Relaxed structures from a DFT study of Cr on Al's site in GaAl7N8 (Cm)

They can include metastable forms and reference structures, such as a clean host or a free molecule. Learned potentials proposed many of the starting structures, and made any amorphous part.

A periodic cell (Al27CrGa4N32, charge +2, atomic moments summing to 0.9 μB), relaxed in r2SCAN:
64
Lattice="-5.0094 -6.2314 -5.3961 5.0094 -6.2314 5.3961 -5.0098 -6.2314 5.3975" pbc="T T T"
Al -5.026 -7.792 -2.69
Al -2.491 -9.357 -1.796
N -4.402 -9.346 -1.828
Al -2.544 -6.277 -1.787
N -4.427 -6.234 -1.799
Al -4.956 -12.457 0.004
N -1.95 -12.457 0.007
N -7.018 -9.398 0.037
N -1.894 -9.351 0.013
Ga -4.95 -9.347 0.002
N -1.964 -6.228 -0.009
Ga -0.01 -6.218 -0.002
N -1.909 -3.121 -0.006
Al -0.002 -3.127 0.001
N -6.934 -12.413 0.052
Cr -7.504 -10.898 0.905
N -4.396 -10.931 0.923
Al -2.497 -10.901 0.912
N 0.697 -10.877 0.922
N -4.41 -7.763 0.92
Al -2.502 -7.787 0.91
N 0.605 -7.816 0.928
Al -2.516 -4.671 0.897
N 0.609 -4.642 0.925
N 0.599 -1.591 0.927
N -6.93 -10.92 2.635
N -6.915 -14.023 2.708
Al -5.014 -14.012 2.699
N -1.912 -14.032 2.713
Al -4.961 -10.903 2.701
N -1.89 -10.898 2.699
Al -5.013 -7.788 2.703
N -1.908 -7.783 2.713
Al -0.01 -7.786 2.71
N -1.903 -4.67 2.698
Al -0.002 -4.673 2.697
Al -0.003 -10.898 2.754
Al -2.541 -15.591 3.545
N -4.425 -15.579 3.596
N -4.398 -12.457 3.557
Al -2.495 -12.464 3.597
N -4.431 -9.349 3.593
Al -2.519 -9.341 3.595
N 0.621 -9.341 3.562
Al 2.496 -9.301 3.614
N -4.389 -6.228 3.558
Al -2.511 -6.218 3.556
N 0.581 -6.229 3.603
Al 2.491 -6.218 3.596
Al -5.016 -15.533 5.375
N -1.911 -12.472 5.398
Al -0.005 -12.459 5.404
N -1.963 -9.335 5.393
Ga -0.011 -9.346 5.405
Ga -5.027 -6.279 5.365
Al -2.529 -13.973 6.34
Al -2.511 -10.905 6.301
N 0.602 -10.935 6.319
Al -2.533 -7.822 6.336
N 0.604 -7.751 6.317
Al 2.504 -7.796 6.306
N -1.902 -14.011 8.105
N -1.91 -10.907 8.098
Al -0.015 -10.906 8.091

A periodic cell (Al27CrGa4N32, charge +3), relaxed in r2SCAN:
64
Lattice="-5.0094 -6.2314 -5.3961 5.0094 -6.2314 5.3961 -5.0098 -6.2314 5.3975" pbc="T T T"
Al -5.034 -7.845 -2.737
N -4.45 -6.136 -1.861
Al -7.525 -9.365 -1.802
N -4.386 -9.331 -1.828
Al -2.489 -9.346 -1.81
Al -2.43 -6.224 -1.812
Al -2.406 -3.123 -1.804
N -6.922 -12.456 0.009
N -6.983 -9.355 0.006
Ga -5.017 -9.345 0
N -1.898 -9.341 0.004
N -1.968 -6.231 -0.013
N -1.911 -3.116 -0.007
Ga -0.037 -0.079 -0.041
Al -2.512 -10.897 0.822
Al -7.43 -10.911 0.916
N -4.378 -10.936 0.925
N -4.404 -7.752 0.909
Al -2.514 -7.785 0.897
N 0.617 -7.814 0.921
Al -2.494 -4.671 0.911
N 0.605 -4.645 0.924
N 0.618 -1.592 0.916
N 0.571 -10.876 1.04
N -6.911 -14.009 2.704
Al -5.002 -14.021 2.699
N -1.898 -14.029 2.696
N -6.886 -10.907 2.701
Al -4.983 -10.906 2.698
N -1.753 -10.898 2.697
Cr 0.012 -10.902 2.698
Al -5.004 -7.785 2.695
N -1.901 -7.787 2.695
Al -0.027 -7.736 2.66
N -1.894 -4.668 2.699
Al 0.001 -4.67 2.705
N 0.58 -9.446 3.501
N -4.42 -15.583 3.608
N -4.362 -12.458 3.551
Al -2.495 -12.533 3.635
N -4.399 -9.35 3.588
Al -2.523 -9.275 3.627
N -4.385 -6.223 3.57
Al -2.486 -6.212 3.597
N 0.59 -6.246 3.602
Al 2.492 -6.231 3.582
Al -5.03 -15.513 5.374
N -1.898 -12.461 5.401
Ga -5.014 -12.447 5.391
Al -5.004 -9.364 5.394
N -1.957 -9.348 5.396
Al 0.004 -6.235 5.397
N 3.056 -6.234 5.397
Al -0.02 -12.448 5.462
Ga -0.039 -9.361 5.477
Al -2.501 -14.023 6.307
Al -2.519 -10.91 6.312
N 0.619 -10.933 6.324
Al -2.499 -7.778 6.308
N 0.608 -7.769 6.303
Al 2.498 -7.8 6.295
N -1.906 -14.024 8.102
N -1.905 -10.909 8.098
Al -0.01 -10.903 8.111

A periodic cell (Al27CrGa4N32, charge +1, atomic moments summing to 1.8 μB), relaxed in r2SCAN:
64
Lattice="-5.0094 -6.2314 -5.3961 5.0094 -6.2314 5.3961 -5.0098 -6.2314 5.3975" pbc="T T T"
Al -5.02 -7.817 -2.712
N -4.382 -9.345 -1.835
Al -2.487 -9.346 -1.804
N -4.417 -6.229 -1.804
Al -2.478 -6.235 -1.803
Al -2.454 -3.115 -1.801
N -6.913 -12.461 0.006
N -6.969 -9.347 0
Ga -5.012 -9.346 -0.001
N -1.901 -9.343 0.001
N -1.958 -6.229 -0.003
N -1.902 -3.116 -0.001
Ga -0.02 -0.032 -0.018
Al -7.481 -10.907 0.903
N -4.39 -10.936 0.923
Al -2.502 -10.9 0.877
N 0.608 -10.877 0.927
N -4.397 -7.758 0.918
Al -2.505 -7.789 0.901
N 0.614 -7.814 0.918
Al -2.5 -4.668 0.907
N 0.611 -4.643 0.923
N 0.614 -1.591 0.919
N -6.905 -14.015 2.7
Al -5.001 -14.019 2.701
N -1.9 -14.03 2.698
N -6.908 -10.91 2.7
Al -5.002 -10.908 2.7
N -1.876 -10.899 2.7
Cr 0.026 -10.9 2.702
Al -5.003 -7.786 2.699
N -1.901 -7.787 2.698
Al -0.011 -7.764 2.681
N -1.897 -4.669 2.7
Al 0.001 -4.671 2.701
N -4.418 -15.581 3.6
Al -2.514 -15.586 3.593
N -4.375 -12.46 3.554
Al -2.486 -12.487 3.608
N -4.412 -9.35 3.592
Al -2.515 -9.321 3.604
N 0.621 -9.349 3.555
N -4.383 -6.229 3.563
Al -2.486 -6.223 3.597
N 0.592 -6.235 3.597
Al 2.496 -6.232 3.586
Al -5.016 -15.55 5.388
Ga -5.011 -12.455 5.393
N -1.901 -12.463 5.402
Al -0.005 -12.459 5.427
Al -5.001 -9.354 5.398
Ga -0.021 -9.351 5.427
N -1.961 -9.348 5.398
Al 0.007 -6.232 5.397
N 3.05 -6.235 5.392
Al -2.503 -14.018 6.304
Al -2.509 -10.911 6.307
N 0.613 -10.934 6.322
Al -2.502 -7.784 6.303
N 0.611 -7.762 6.312
Al 2.503 -7.797 6.298
N -1.897 -14.019 8.099
N -1.899 -10.909 8.098
Al -0.001 -10.907 8.104

A periodic cell (Al27CrGa4N32, charge -1, atomic moments summing to 3.2 μB), relaxed in r2SCAN:
64
Lattice="-5.0094 -6.2314 -5.3961 5.0094 -6.2314 5.3961 -5.0098 -6.2314 5.3975" pbc="T T T"
Al -5.006 -7.792 -2.69
N -4.38 -9.367 -1.849
Al -2.49 -9.347 -1.808
Al -2.511 -6.252 -1.783
Al -2.487 -3.1 -1.788
N -4.37 -6.38 -1.69
Ga -0.002 -12.453 -0.003
N -6.949 -9.331 -0.011
Ga -5.004 -9.336 -0.013
N -1.907 -9.343 -0.006
Al -5.001 -6.245 0.026
N -1.942 -6.231 0.017
Ga 0.001 -6.227 0.008
N -1.886 -3.114 0.019
N 0.66 -10.849 0.751
Al -7.505 -10.9 0.879
N -4.418 -10.932 0.911
Al -2.518 -10.903 0.9
N -4.388 -7.776 0.949
Al -2.502 -7.796 0.912
N 0.617 -7.813 0.919
Al -2.504 -4.668 0.906
N 0.621 -4.639 0.924
N 0.62 -1.586 0.921
N -6.9 -14.022 2.697
Al -5.008 -14.01 2.694
N -1.901 -14.026 2.7
Cr -0.007 -10.975 2.678
N -6.931 -10.914 2.701
Al -5.009 -10.909 2.701
N -2.032 -10.911 2.695
Al -5.003 -7.792 2.709
N -1.895 -7.795 2.705
Al 0.011 -7.79 2.706
N -1.899 -4.668 2.701
Al 0.001 -4.671 2.698
N -4.379 -6.239 3.54
N -4.416 -15.559 3.57
Al -2.515 -15.574 3.59
N -4.404 -12.467 3.57
Al -2.5 -12.466 3.598
Al -2.518 -9.352 3.593
N -4.433 -9.347 3.608
N 0.683 -9.221 3.628
Al -2.489 -6.233 3.594
N 0.594 -6.211 3.587
Al 2.496 -6.233 3.585
Al -5.004 -15.561 5.376
N -1.906 -12.465 5.407
Al -4.998 -9.343 5.409
N -1.959 -9.345 5.398
Ga 0.002 -9.343 5.385
N -1.89 -6.236 5.391
Al 0.012 -6.232 5.389
N 3.047 -6.231 5.385
Al -2.5 -14.02 6.306
Al -2.496 -10.907 6.301
N 0.615 -10.934 6.324
Al -2.498 -7.78 6.301
Al 2.502 -7.787 6.301
N 0.614 -7.742 6.329
N -1.884 -14.011 8.094
N -1.89 -10.909 8.096
Al 0.011 -10.904 8.101

A periodic cell (Al27CrGa4N32, charge -3, atomic moments summing to 3.2 μB), relaxed in r2SCAN:
64
Lattice="-5.0094 -6.2314 -5.3961 5.0094 -6.2314 5.3961 -5.0098 -6.2314 5.3975" pbc="T T T"
Al -5.021 -7.687 -2.746
N -4.39 -9.331 -1.885
Al -2.506 -9.335 -1.822
Al -2.51 -6.225 -1.799
Al -2.496 -3.133 -1.812
N -4.335 -6.351 -1.682
N -6.864 -9.298 -0.036
Ga -4.944 -9.312 -0.031
N -1.912 -9.342 -0.02
Al -4.989 -6.242 0.01
N -1.942 -6.233 0.025
Ga -0.007 -6.232 0.006
N -1.902 -3.139 0.019
Al 0 -3.112 0.008
Ga -0.102 -12.373 0.326
Al -2.444 -10.953 0.926
Al -7.346 -10.887 0.888
N -4.395 -10.925 0.885
Al -2.503 -7.8 0.919
N 0.62 -7.798 0.913
Al -2.517 -4.683 0.918
N 0.613 -4.645 0.912
N 0.679 -1.662 0.909
N -4.38 -7.755 0.978
Cr -0.151 -10.987 2.423
N -6.892 -14.016 2.697
Al -5.013 -14.023 2.698
N -1.931 -14.047 2.696
N -6.824 -10.914 2.718
Al -4.909 -10.904 2.702
N -1.919 -7.783 2.718
Al -0.01 -7.829 2.695
N -1.919 -4.675 2.713
Al -0.016 -4.655 2.687
N -2.22 -10.884 2.77
Al -5.019 -7.758 2.75
Al 2.454 -6.252 3.535
N 0.558 -6.218 3.527
N -4.428 -15.562 3.579
Al -2.523 -15.581 3.606
N -4.407 -12.498 3.582
Al -2.502 -12.477 3.601
N -4.456 -9.315 3.623
Al -2.552 -9.325 3.62
N 0.675 -9.259 3.613
N -4.425 -6.228 3.637
Al -2.533 -6.227 3.644
N 2.872 -6.292 5.306
Al -4.987 -15.578 5.411
N -1.9 -12.467 5.41
N -1.939 -9.352 5.401
Ga 0.01 -9.37 5.365
N -1.821 -6.258 5.393
Al 0.08 -6.244 5.364
N -4.091 -16.97 6.094
Al -2.495 -14.037 6.288
Al -2.501 -10.903 6.289
Al -2.474 -7.785 6.297
N 0.596 -7.774 6.335
Al 2.476 -7.806 6.29
N 0.606 -10.947 6.352
N -1.898 -14.027 8.068
N -1.908 -10.907 8.085
Al -0.002 -10.924 8.146

A periodic cell (Al27CrGa4N32, charge -2, atomic moments summing to 3.7 μB), relaxed in r2SCAN:
64
Lattice="-5.0094 -6.2314 -5.3961 5.0094 -6.2314 5.3961 -5.0098 -6.2314 5.3975" pbc="T T T"
Al -5.002 -7.763 -2.691
N -4.384 -9.363 -1.864
Al -2.494 -9.337 -1.814
Al -2.495 -6.234 -1.798
Al -2.467 -3.115 -1.796
N -4.31 -6.41 -1.688
Ga -0.002 -12.442 0.028
Al 0.01 -9.359 0.011
N -6.94 -9.329 -0.01
Ga -5.002 -9.327 -0.025
N -1.911 -9.34 -0.013
Al -4.993 -6.23 -0.01
N -1.934 -6.226 0.024
Ga 0.001 -6.235 0.009
N -1.882 -3.118 0.028
Al 0.01 -3.109 0.015
Al -7.484 -10.907 0.902
N -4.43 -10.933 0.875
Al -2.529 -10.899 0.896
N -4.391 -7.768 0.946
Al -2.505 -7.792 0.908
N 0.62 -7.817 0.919
Al -2.504 -4.669 0.91
N 0.623 -4.641 0.922
N 0.625 -1.593 0.92
N -6.887 -14.025 2.687
Al -5.005 -14.02 2.698
N -1.905 -14.032 2.704
N -6.859 -10.909 2.704
Al -4.939 -10.907 2.698
N -2.219 -10.892 2.696
Cr -0.125 -10.94 2.697
Al -5.008 -7.781 2.707
N -1.902 -7.786 2.705
Al 0.007 -7.818 2.704
N -1.901 -4.669 2.708
Al -0.001 -4.672 2.696
N -4.385 -6.238 3.55
N -4.42 -15.568 3.581
Al -2.52 -15.576 3.6
N -4.409 -12.49 3.582
Al -2.501 -12.46 3.595
N -4.451 -9.318 3.621
Al -2.538 -9.34 3.595
N 0.722 -9.198 3.645
Al -2.496 -6.232 3.602
N 0.591 -6.216 3.572
Al 2.491 -6.239 3.581
N -1.906 -12.467 5.408
Ga 0.006 -9.36 5.365
N -1.96 -9.342 5.399
N -1.88 -6.249 5.39
Al 0.014 -6.244 5.378
N 3.039 -6.233 5.38
N -4.292 -17.098 6.131
Al -2.499 -14.022 6.302
Al -2.494 -10.906 6.294
N 0.618 -10.936 6.336
Al -2.496 -7.782 6.303
Al 2.502 -7.789 6.303
N 0.617 -7.747 6.332
N -1.881 -14.006 8.085
N -1.895 -10.908 8.094
Al 0.008 -10.908 8.109

A periodic cell (Al27CrGa4N32, atomic moments summing to 2.6 μB), relaxed in r2SCAN:
64
Lattice="-5.0094 -6.2314 -5.3961 5.0094 -6.2314 5.3961 -5.0098 -6.2314 5.3975" pbc="T T T"
Al -5.012 -7.824 -2.688
N -4.38 -9.37 -1.837
Al -2.487 -9.351 -1.807
Al -2.502 -6.255 -1.789
Al -2.476 -3.103 -1.797
N -4.401 -6.339 -1.727
N -6.911 -12.46 0
N -6.96 -9.339 -0.006
Ga -5.009 -9.347 -0.003
N -1.908 -9.34 -0.003
Al -5.011 -6.253 0.034
N -1.949 -6.231 0.008
N -1.9 -3.113 0.006
Al 0.008 -3.113 0.007
N 0.628 -10.839 0.836
Al -7.502 -10.899 0.89
N -4.402 -10.937 0.923
Al -2.504 -10.897 0.897
N -4.395 -7.776 0.945
Al -2.507 -7.793 0.908
N 0.613 -7.808 0.914
Al -2.504 -4.67 0.904
N 0.615 -4.638 0.921
N 0.613 -1.583 0.926
N -6.902 -14.021 2.697
Al -5.003 -14.011 2.694
N -1.899 -14.029 2.699
N -6.933 -10.914 2.704
Al -5.013 -10.909 2.702
N -1.922 -10.903 2.699
Cr 0.059 -10.933 2.707
Al -5.005 -7.79 2.712
N -1.901 -7.79 2.701
Al -0.005 -7.773 2.687
N -1.9 -4.669 2.699
Al 0 -4.676 2.698
N -4.417 -15.567 3.579
Al -2.515 -15.579 3.589
N -4.382 -12.46 3.557
Al -2.482 -12.469 3.6
N -4.423 -9.351 3.603
Al -2.513 -9.342 3.593
N 0.642 -9.281 3.569
N -4.383 -6.229 3.555
Al -2.489 -6.229 3.594
N 0.593 -6.224 3.592
Al 2.496 -6.229 3.587
Al -5.013 -15.549 5.377
Ga -5.008 -12.454 5.392
N -1.905 -12.465 5.406
N -1.958 -9.345 5.394
Ga -0.007 -9.344 5.399
Al 0.008 -6.23 5.392
N 3.051 -6.228 5.391
Al -2.505 -14.017 6.304
Al -2.502 -10.908 6.301
N 0.611 -10.938 6.315
Al -2.501 -7.782 6.301
N 0.615 -7.752 6.314
Al 2.506 -7.789 6.301
N -1.892 -14.014 8.098
N -1.894 -10.91 8.094
Al 0.004 -10.902 8.098
Ga -0.008 -12.463 10.783

A periodic cell (Al27CrGa4N32, charge +2, atomic moments summing to 0.9 μB), relaxed in r2SCAN:
64
Lattice="-5.0094 -6.2314 -5.3961 5.0094 -6.2314 5.3961 -5.0098 -6.2314 5.3975" pbc="T T T"
Al -5.025 -7.825 -2.726
N -4.383 -9.334 -1.832
Al -2.487 -9.343 -1.804
N -4.458 -6.179 -1.831
Al -2.462 -6.224 -1.807
Al -2.433 -3.116 -1.801
N -6.916 -12.456 0.006
Al -5.004 -12.458 0.001
N -6.982 -9.35 0.005
Ga -5.018 -9.344 0.003
N -1.904 -9.34 0.004
Al -0.018 -9.3 -0.015
N -1.971 -6.228 -0.01
N -1.905 -3.11 -0.003
Ga -0.022 -0.04 -0.021
Al -7.456 -10.91 0.914
N -4.379 -10.935 0.927
Al -2.5 -10.899 0.861
Al -2.51 -7.787 0.902
N 0.617 -7.813 0.92
N -4.4 -7.749 0.917
Al -2.49 -4.664 0.91
N 0.611 -4.636 0.923
N 0.624 -1.586 0.917
N 0.601 -10.851 1
N -6.91 -14.006 2.706
Al -5.001 -14.017 2.698
N -1.898 -14.023 2.699
N -6.896 -10.907 2.705
Al -4.993 -10.901 2.699
N -1.8 -10.896 2.701
Cr 0.022 -10.902 2.706
Al -5.002 -7.781 2.701
N -1.904 -7.785 2.698
Al -0.022 -7.747 2.673
N -1.893 -4.665 2.701
Al 0.003 -4.667 2.704
N -4.366 -12.455 3.549
N 0.61 -9.392 3.503
N -4.418 -15.575 3.605
Al -2.513 -15.586 3.594
Al -2.489 -12.501 3.621
N -4.402 -9.346 3.591
Al -2.514 -9.303 3.616
N -4.382 -6.215 3.567
Al -2.484 -6.215 3.597
N 0.594 -6.235 3.601
Al 2.497 -6.225 3.584
N -1.901 -12.457 5.401
Ga -5.015 -12.448 5.391
Al -0.012 -12.448 5.444
Al -5.002 -9.352 5.395
Ga -0.021 -9.353 5.439
N -1.955 -9.343 5.397
N 3.055 -6.229 5.394
Al -2.5 -14.017 6.307
Al -2.51 -10.904 6.309
N 0.624 -10.931 6.322
Al -2.494 -7.777 6.305
N 0.615 -7.758 6.305
Al 2.507 -7.793 6.297
N -1.901 -14.017 8.103
N -1.901 -10.903 8.098
Al -0.004 -10.896 8.104

A periodic cell (Al55CrGa8N64, charge +3), relaxed in r2SCAN:
128
Lattice="-10.0192 -6.2314 0.0014 10.0192 -6.2314 -0.0014 -0.0004 -6.2314 10.7936" pbc="T T T"
N 3.039 -9.35 0.003
N -1.887 -9.343 0.005
N -6.916 -6.232 0.008
N -1.95 -6.233 0
N 3.116 -6.228 0.006
N 8.077 -6.234 0
N -1.894 -3.112 0.005
N 3.062 -3.122 0
Al -2.509 -10.898 0.824
Al 2.614 -10.911 0.909
Al -7.489 -7.798 0.902
N -4.396 -7.759 0.924
Al -2.513 -7.781 0.899
N 0.627 -7.822 0.926
Al 2.523 -7.776 0.901
N 5.621 -7.756 0.923
Al 7.504 -7.805 0.899
N -4.396 -4.704 0.918
Al -2.498 -4.67 0.901
Al 2.511 -4.678 0.906
N 5.652 -4.705 0.936
N 0.618 -4.642 0.93
N 0.631 -1.591 0.923
N 0.582 -10.874 1.038
N -1.741 -10.897 2.699
Cr 0.026 -10.902 2.699
N 3.137 -10.909 2.701
N -6.911 -7.787 2.704
Al -4.998 -7.791 2.697
N -1.889 -7.794 2.699
N 3.104 -7.787 2.705
Al 5.02 -7.782 2.697
N 8.132 -7.79 2.697
Al -0.017 -7.733 2.661
Al -4.961 -4.675 2.7
N -1.898 -4.669 2.701
Al 0.002 -4.671 2.702
N 3.114 -4.678 2.702
Al 5.003 -4.674 2.699
Al -0.015 -1.617 2.661
N 0.57 -12.365 3.543
N 0.591 -9.452 3.506
Al -2.497 -12.53 3.638
Al 2.603 -12.46 3.592
Al -7.493 -9.354 3.605
N -4.394 -9.357 3.592
Al 2.628 -9.352 3.598
Al 7.505 -9.358 3.601
Al -2.524 -9.277 3.633
N 5.6 -9.339 3.597
N -4.385 -6.239 3.563
Al -2.489 -6.218 3.607
N 0.595 -6.244 3.599
Al 2.501 -6.225 3.6
N 5.66 -6.218 3.553
N 0.629 -3.104 3.564
Ga -5.01 -12.456 5.405
N -1.887 -12.458 5.399
N 3.044 -12.462 5.391
Al -5.005 -9.35 5.406
N -6.905 -9.348 5.396
N -1.944 -9.349 5.396
N 3.103 -9.349 5.396
Al 5.029 -9.344 5.406
N 8.064 -9.346 5.394
Ga -4.999 -6.232 5.408
N -1.9 -6.233 5.4
Al 0.002 -6.224 5.401
N 3.062 -6.23 5.39
Ga -0.006 -3.124 5.403
Al -0.009 -12.456 5.471
Ga -0.025 -9.352 5.495
Al -2.502 -14.029 6.316
N 0.625 -13.988 6.307
Al 2.523 -14.032 6.306
Al -7.501 -10.901 6.305
N -4.388 -10.871 6.32
Al -2.512 -10.909 6.32
N 0.631 -10.935 6.324
Al 2.531 -10.902 6.316
N 5.624 -10.873 6.321
Al 7.519 -10.908 6.305
N -4.391 -7.824 6.32
Al -2.505 -7.771 6.316
N 0.628 -7.758 6.307
Al 2.53 -7.784 6.306
N 5.629 -7.815 6.317
N 0.622 -4.707 6.32
Al -5.001 -14.021 8.101
N -1.883 -14.014 8.098
Al 0.013 -14.017 8.099
N 3.116 -14.025 8.097
Al -10.015 -10.904 8.093
N -6.9 -10.901 8.098
Al -5.001 -10.902 8.101
N -1.885 -10.909 8.097
Al 0.011 -10.908 8.121
N 3.121 -10.902 8.1
Al 5.019 -10.903 8.103
N 8.129 -10.909 8.099
Al -5.004 -7.792 8.102
N -1.882 -7.786 8.098
Al 0.013 -7.79 8.101
N 3.117 -7.794 8.097
Al -2.486 -15.575 8.976
N 0.602 -15.587 9.003
Al 2.511 -15.581 8.981
Al -7.475 -12.46 8.987
N -4.412 -12.463 8.994
Al -2.509 -12.461 8.989
N 0.638 -12.467 8.959
Al 2.537 -12.463 8.994
N 5.61 -12.463 8.998
Al 7.504 -12.465 8.97
N -4.378 -9.346 8.958
Al -2.482 -9.348 8.994
N 0.603 -9.344 8.995
Al 2.51 -9.349 8.99
N 5.645 -9.347 8.96
N 0.64 -6.221 8.967
Ga -0.024 -6.317 10.749
Al -0.009 -15.512 10.763
Al -4.99 -12.465 10.787
Al 5.016 -12.463 10.792
Ga -0.001 -12.446 10.782
Al 0.01 -9.364 10.787
Ga -5.001 -9.345 10.783
Ga 5.01 -9.346 10.785

A periodic cell (Al55CrGa8N64, charge +1, atomic moments summing to 1.8 μB), relaxed in r2SCAN:
128
Lattice="-10.0192 -6.2314 0.0014 10.0192 -6.2314 -0.0014 -0.0004 -6.2314 10.7936" pbc="T T T"
N -1.899 -9.345 0.002
N 3.049 -9.347 -0.001
N -6.913 -6.232 0.005
Al -5.001 -6.232 0
N 3.11 -6.23 0.005
Al 5.015 -6.231 0.001
N -1.903 -3.115 0.004
Al 0.003 -3.12 0
N 3.055 -3.118 0
Al -2.5 -10.9 0.882
N 0.616 -10.873 0.931
Al 2.548 -10.909 0.902
Al -7.503 -7.791 0.907
N -4.396 -7.757 0.924
Al -2.507 -7.789 0.904
N 0.617 -7.819 0.924
Al 2.513 -7.782 0.906
N 5.623 -7.756 0.924
Al 7.512 -7.796 0.904
N -4.399 -4.704 0.924
Al -2.502 -4.67 0.907
Al 2.508 -4.677 0.907
N 5.636 -4.706 0.929
N 0.615 -4.64 0.925
N 0.619 -1.59 0.924
N -1.854 -10.9 2.7
Cr 0.041 -10.902 2.701
N 3.108 -10.91 2.701
N -6.906 -7.789 2.704
Al -5.002 -7.789 2.701
N -1.896 -7.792 2.701
Al -0.007 -7.765 2.686
N 3.111 -7.784 2.703
Al 5.017 -7.785 2.7
N 8.124 -7.794 2.7
Al -4.996 -4.675 2.703
N -1.902 -4.67 2.704
Al -0.001 -4.672 2.701
N 3.113 -4.678 2.702
Al 5.009 -4.675 2.702
Al -0.006 -1.587 2.688
Al -2.485 -12.483 3.61
N 0.597 -12.458 3.595
Al 2.537 -12.469 3.597
Al -7.496 -9.351 3.602
N -4.407 -9.352 3.596
N 0.627 -9.354 3.558
Al 7.504 -9.351 3.597
Al -2.512 -9.326 3.605
Al 2.562 -9.344 3.6
N 5.598 -9.346 3.597
N -4.388 -6.232 3.563
Al -2.491 -6.228 3.602
N 0.592 -6.234 3.598
Al 2.498 -6.229 3.596
N 5.648 -6.226 3.557
N 0.626 -3.115 3.562
Ga -5.011 -12.46 5.399
N -1.899 -12.462 5.401
Al -0.004 -12.462 5.429
N 3.05 -12.464 5.396
Ga 5.01 -12.463 5.402
N -6.909 -9.348 5.399
Al -5.004 -9.348 5.402
N -1.955 -9.348 5.397
Ga -0.014 -9.348 5.432
N 3.105 -9.348 5.399
Al 5.018 -9.346 5.402
N 8.061 -9.347 5.396
N -1.903 -6.232 5.401
Al 0.002 -6.23 5.399
N 3.056 -6.231 5.393
Ga -0.005 -3.119 5.399
Al -2.505 -14.021 6.308
N 0.616 -13.989 6.318
Al 2.512 -14.028 6.305
Al -7.509 -10.902 6.305
N -4.395 -10.872 6.322
Al -2.508 -10.908 6.31
N 0.618 -10.937 6.323
Al 2.514 -10.902 6.308
N 5.621 -10.872 6.322
Al 7.515 -10.908 6.304
N -4.396 -7.822 6.322
Al -2.506 -7.782 6.308
N 0.617 -7.758 6.317
Al 2.514 -7.789 6.304
N 5.623 -7.82 6.32
N 0.615 -4.707 6.321
Al -5.009 -14.022 8.1
N -1.897 -14.018 8.098
Al 0.002 -14.016 8.1
N 3.11 -14.026 8.098
N -6.908 -10.901 8.099
Al -5.008 -10.903 8.101
N -1.898 -10.909 8.099
Al 0.001 -10.907 8.107
N 3.111 -10.901 8.099
Al 5.011 -10.903 8.101
N 8.122 -10.909 8.098
Al -5.009 -7.792 8.101
N -1.896 -7.784 8.098
Al 0.002 -7.791 8.101
N 3.11 -7.793 8.098
Al 0.001 -4.675 8.097
Al -2.491 -15.578 8.988
N 0.592 -15.58 8.997
Al 2.499 -15.58 8.988
Al -7.492 -12.462 8.993
N -4.419 -12.463 8.995
Al -2.515 -12.463 8.99
N 0.628 -12.463 8.959
Al 2.525 -12.463 8.995
N 5.601 -12.463 8.995
Al 7.502 -12.463 8.984
N -4.384 -9.347 8.959
Al -2.488 -9.346 8.994
N 0.593 -9.347 8.997
Al 2.499 -9.348 8.991
N 5.635 -9.346 8.958
N 0.628 -6.229 8.961
Al -0.005 -15.55 10.781
N -1.959 -12.463 10.792
Ga -0.006 -12.455 10.79
N 8.065 -12.464 10.79
Ga -5.01 -9.345 10.79
Ga 5.008 -9.347 10.791
Ga -0.013 -6.262 10.777
